Relaxed structures from a DFT study of the etch step *Zr + *OH + HCl(g) → *Zr-Cl + H2O(g) (HCl turning OH into H2O; once the site has reacted with 1 HCl) on bare monoclinic ZrO2(-111)

They can include metastable forms and reference structures, such as a clean host or a free molecule. Learned potentials proposed many of the starting structures, and made any amorphous part.

A slab (Cl2O71Zr36), relaxed in r2SCAN+rVV10 with the first 36 atoms held:
109
Lattice="11.9703 0 0 -4.9808 11.1149 0 0 0 25" pbc="T T F"
O 8.003 3.232 6
O 2.352 6.937 6
O -3.298 10.642 6
O 10.682 0.442 6.446
O 5.031 4.147 6.446
O -0.619 7.852 6.446
O 4.436 0.532 6.537
O -1.214 4.237 6.537
O 5.106 7.942 6.537
O 8.232 0.659 6.927
Zr 9.528 2.347 6.899
O 2.582 4.364 6.927
Zr 3.877 6.052 6.899
O -3.069 8.069 6.927
Zr -1.773 9.757 6.899
O 1.8 2.027 7.142
O 8.12 5.732 7.142
O 2.47 9.437 7.142
Zr 3.832 2.599 7.155
Zr -1.819 6.304 7.155
Zr 4.501 10.009 7.155
Zr 6.307 0.128 7.431
Zr 0.589 0.353 7.428
Zr 0.657 3.833 7.431
Zr 6.909 4.058 7.428
Zr 6.976 7.538 7.431
Zr 1.258 7.763 7.428
O 5.876 2.143 7.948
O 0.226 5.848 7.948
O 6.546 9.553 7.948
O -0.562 2.257 8.149
O 5.758 5.962 8.149
O 0.108 9.667 8.149
O 8.593 3.098 8.498
O 2.943 6.803 8.498
O -2.708 10.508 8.498
O 3.768 2.962 9.139
O -1.876 6.659 9.129
O 4.45 10.379 9.137
O 6.699 0.219 9.511
O 1.045 3.908 9.519
O 7.36 7.633 9.506
O 0.252 0.319 9.73
O 6.555 4.011 9.735
O 0.909 7.716 9.745
Zr 5.538 2.073 10.041
Zr 6.207 9.48 10.046
Zr -0.09 5.774 10.057
O 4.252 0.467 10.175
O -1.388 4.165 10.221
O 4.915 7.892 10.196
Zr -0.29 2.298 10.306
Zr 6.038 6.017 10.307
Zr 0.407 9.703 10.303
Zr 8.605 3.619 10.5
Zr 2.956 7.309 10.535
Zr -2.669 10.999 10.481
O 9.742 1.734 10.612
O 4.098 5.428 10.601
O -1.547 9.129 10.625
Zr -2.858 7.53 10.739
Zr 8.447 0.129 10.76
Zr 2.802 3.87 10.772
O 1.786 1.882 11.085
O 8.08 5.604 11.06
O 2.471 9.306 11.069
O 7.302 1.993 11.292
O 1.656 5.681 11.295
O -3.997 9.404 11.286
O -1.156 6.584 11.632
O 4.547 2.92 11.658
O 5.267 10.39 11.658
O 6.069 6.578 12.322
O 0.476 10.302 12.3
O -0.226 2.758 12.41
O 8.947 3.659 12.626
O -2.371 11.071 12.624
O 3.281 7.34 12.661
O -3.18 7.484 12.846
O 8.139 0.07 12.858
O 2.426 3.743 12.882
Zr 1.587 1.757 13.231
O 0.808 7.615 13.292
Zr 7.697 2.062 13.373
Zr 7.703 5.603 13.378
Zr 2.13 9.218 13.395
Zr -3.612 9.479 13.368
Zr 2.063 5.796 13.481
Zr 4.555 3.296 13.631
O 6.584 3.872 13.583
Zr -1.131 7.034 13.594
Zr 5.224 10.751 13.631
O 0.283 0.228 13.687
Zr -1.312 3.645 13.835
O 0.091 5.242 13.85
O 6.466 8.982 13.899
Zr -0.467 10.948 13.919
O 5.824 1.533 13.973
O 4.103 5.251 14.041
Zr 5.075 7.273 13.972
O -1.728 9.09 14.237
O 3.336 1.71 14.332
O 9.584 1.738 14.265
O -2.361 5.462 14.326
O 4.049 9.237 14.288
O 6.652 6.396 14.822
O 1.01 10.011 14.812
Cl 0.459 2.716 15.475
Cl 2.573 7.033 15.677
